Relaxed surfaces of MgSnP2 (I-42d)

Miller indices refer to the conventional cell with roughly a = 5.9 Å, c = 11.5 Å. A slab's termination, or an adsorbate's site, needn't be the most stable one. Unless it was free, the lattice is the bulk crystal's, which may come from another functional.

A (001) slab (8 Mg, 16 P and 8 Sn atoms), relaxed in r2SCAN:
32
Lattice="5.9007 0 0 0 11.8013 0 0 0 25.8156" pbc="T T F"
P 3.791 2.245 7.118
P 2.11 3.655 7.118
Sn 0 8.851 8.34
Sn 0 2.95 8.552
Mg 3.275 0.491 8.81
Mg 2.626 5.41 8.81
P 1.406 7.371 9.884
P 4.494 10.331 9.884
P 1.363 1.424 10.117
P 4.537 4.477 10.117
Mg 2.95 8.851 11.31
Mg 2.95 2.95 11.488
Sn 5.892 6.014 11.524
Sn 0.009 11.688 11.524
P 4.425 1.376 12.908
P 1.475 4.524 12.908
P 4.425 7.528 12.908
P 1.475 10.173 12.908
Mg 0 2.95 14.328
Sn 2.959 6.014 14.292
Sn 2.941 11.688 14.292
Mg 0 8.851 14.505
P 1.587 1.424 15.699
P 4.314 4.477 15.699
P 1.544 7.371 15.931
P 4.357 10.331 15.931
Mg 5.576 0.491 17.006
Mg 0.325 5.41 17.006
Sn 2.95 2.95 17.264
Sn 2.95 8.851 17.476
P 5.06 2.245 18.698
P 0.841 3.655 18.698

A (001) slab with CO added as an adsorbate (1 C, 16 Mg, 1 O, 32 P and 16 Sn atoms), relaxed in r2SCAN with the first 36 atoms held:
66
Lattice="11.8013 0 0 0 11.8013 0 0 0 25.8156" pbc="T T F"
P 3.791 2.245 5.868
P 9.692 2.245 5.868
P 2.11 3.655 5.868
P 8.01 3.655 5.868
Sn 0 8.851 7.09
Sn 5.901 8.851 7.09
Sn 0 2.95 7.302
Sn 5.901 2.95 7.302
Mg 3.275 0.491 7.56
Mg 9.176 0.491 7.56
Mg 2.626 5.41 7.56
Mg 8.526 5.41 7.56
P 1.406 7.371 8.634
P 7.307 7.371 8.634
P 4.494 10.331 8.634
P 10.395 10.331 8.634
P 1.363 1.424 8.867
P 7.264 1.424 8.867
P 4.537 4.477 8.867
P 10.438 4.477 8.867
Mg 2.95 8.851 10.06
Mg 8.851 8.851 10.06
Mg 2.95 2.95 10.238
Mg 8.851 2.95 10.238
Sn 5.892 6.014 10.274
Sn 11.792 6.014 10.274
Sn 0.009 11.688 10.274
Sn 5.909 11.688 10.274
P 4.425 1.376 11.658
P 10.326 1.376 11.658
P 1.475 4.524 11.658
P 7.376 4.524 11.658
P 4.425 7.528 11.658
P 10.326 7.528 11.658
P 1.475 10.173 11.658
P 7.376 10.173 11.658
Sn 2.963 11.702 13.032
Sn 8.839 11.691 13.04
Mg 5.897 2.956 13.059
Mg 11.791 2.969 13.122
Sn 2.953 6.021 13.061
Sn 8.85 5.993 13.056
Mg 11.796 8.84 13.239
Mg 5.889 8.855 13.253
P 1.594 1.409 14.444
P 7.482 1.436 14.423
P 4.321 4.47 14.436
P 10.234 4.522 14.52
P 1.55 7.37 14.728
P 7.411 7.372 14.651
P 4.356 10.326 14.67
P 10.228 10.329 14.691
Mg 5.568 0.503 15.732
Mg 6.242 5.386 15.74
Sn 2.219 9.54 15.849
Mg 11.656 0.298 15.853
Sn 9.441 8.271 15.929
Sn 2.989 2.926 15.991
Sn 8.865 2.911 16.001
Mg 0.189 5.576 15.996
P 10.996 2.165 17.397
P 0.869 3.567 17.412
P 6.776 3.644 17.445
P 5.081 2.237 17.457
C 11.586 6.532 18.044
O 11.49 6.797 19.137

A (001) slab (16 Mg, 32 P and 16 Sn atoms), relaxed in r2SCAN with the first 36 atoms held:
64
Lattice="11.8013 0 0 0 11.8013 0 0 0 25.8156" pbc="T T F"
P 3.791 2.245 5.868
P 9.692 2.245 5.868
P 2.11 3.655 5.868
P 8.01 3.655 5.868
Sn 0 8.851 7.09
Sn 5.901 8.851 7.09
Sn 0 2.95 7.302
Sn 5.901 2.95 7.302
Mg 3.275 0.491 7.56
Mg 9.176 0.491 7.56
Mg 2.626 5.41 7.56
Mg 8.526 5.41 7.56
P 1.406 7.371 8.634
P 7.307 7.371 8.634
P 4.494 10.331 8.634
P 10.395 10.331 8.634
P 1.363 1.424 8.867
P 7.264 1.424 8.867
P 4.537 4.477 8.867
P 10.438 4.477 8.867
Mg 2.95 8.851 10.06
Mg 8.851 8.851 10.06
Mg 2.95 2.95 10.238
Mg 8.851 2.95 10.238
Sn 5.892 6.014 10.274
Sn 11.792 6.014 10.274
Sn 0.009 11.688 10.274
Sn 5.909 11.688 10.274
P 4.425 1.376 11.658
P 10.326 1.376 11.658
P 1.475 4.524 11.658
P 7.376 4.524 11.658
P 4.425 7.528 11.658
P 10.326 7.528 11.658
P 1.475 10.173 11.658
P 7.376 10.173 11.658
Sn 8.839 5.997 13.041
Sn 2.963 11.705 13.04
Mg 0 2.947 13.106
Mg 5.9 2.951 13.062
Sn 2.957 6.023 13.055
Sn 8.845 11.68 13.056
Mg 11.8 8.851 13.232
Mg 5.901 8.85 13.264
P 7.472 1.421 14.432
P 4.326 4.479 14.434
P 1.6 1.418 14.462
P 10.202 4.479 14.459
P 1.553 7.379 14.717
P 7.448 7.38 14.672
P 4.353 10.321 14.674
P 10.245 10.32 14.719
Mg 5.549 0.506 15.741
Mg 6.251 5.396 15.739
Mg 11.651 0.325 15.868
Mg 0.163 5.558 15.863
Sn 9.576 8.164 15.874
Sn 2.214 9.546 15.86
Sn 8.844 2.915 16.001
Sn 2.958 2.982 16.005
P 10.985 2.217 17.391
P 6.756 3.649 17.448
P 0.814 3.676 17.399
P 5.051 2.254 17.451

A (001) slab with CO added as an adsorbate (1 C, 16 Mg, 1 O, 32 P and 16 Sn atoms), relaxed in HSE06+D4 with the first 36 atoms held:
66
Lattice="11.8013 0 0 0 11.8013 0 0 0 25.8156" pbc="T T F"
P 3.791 2.245 5.868
P 9.692 2.245 5.868
P 2.11 3.655 5.868
P 8.01 3.655 5.868
Sn 0 8.851 7.09
Sn 5.901 8.851 7.09
Sn 0 2.95 7.302
Sn 5.901 2.95 7.302
Mg 3.275 0.491 7.56
Mg 9.176 0.491 7.56
Mg 2.626 5.41 7.56
Mg 8.526 5.41 7.56
P 1.406 7.371 8.634
P 7.307 7.371 8.634
P 4.494 10.331 8.634
P 10.395 10.331 8.634
P 1.363 1.424 8.867
P 7.264 1.424 8.867
P 4.537 4.477 8.867
P 10.438 4.477 8.867
Mg 2.95 8.851 10.06
Mg 8.851 8.851 10.06
Mg 2.95 2.95 10.238
Mg 8.851 2.95 10.238
Sn 5.892 6.014 10.274
Sn 11.792 6.014 10.274
Sn 0.009 11.688 10.274
Sn 5.909 11.688 10.274
P 4.425 1.376 11.658
P 10.326 1.376 11.658
P 1.475 4.524 11.658
P 7.376 4.524 11.658
P 4.425 7.528 11.658
P 10.326 7.528 11.658
P 1.475 10.173 11.658
P 7.376 10.173 11.658
Mg 5.9 2.954 13.035
Sn 2.948 6.027 13.018
Sn 8.848 6.001 13.008
Sn 2.965 11.696 12.987
Sn 8.846 11.683 12.998
Mg 11.79 2.968 13.095
Mg 11.8 8.836 13.199
Mg 5.889 8.856 13.219
P 1.599 1.401 14.374
P 7.497 1.433 14.353
P 4.309 4.47 14.362
P 10.222 4.526 14.442
P 7.412 7.377 14.585
P 4.355 10.323 14.604
P 10.231 10.325 14.623
P 1.553 7.369 14.662
Mg 5.575 0.501 15.632
Mg 6.233 5.392 15.641
Mg 11.617 0.337 15.749
Sn 2.234 9.527 15.785
Sn 2.984 2.923 15.884
Sn 8.866 2.921 15.897
Mg 0.211 5.544 15.872
Sn 9.384 8.324 15.905
P 5.07 2.24 17.319
P 10.979 2.189 17.282
P 0.886 3.575 17.283
P 6.782 3.645 17.309
C 11.499 6.536 17.91
O 11.392 6.811 18.993
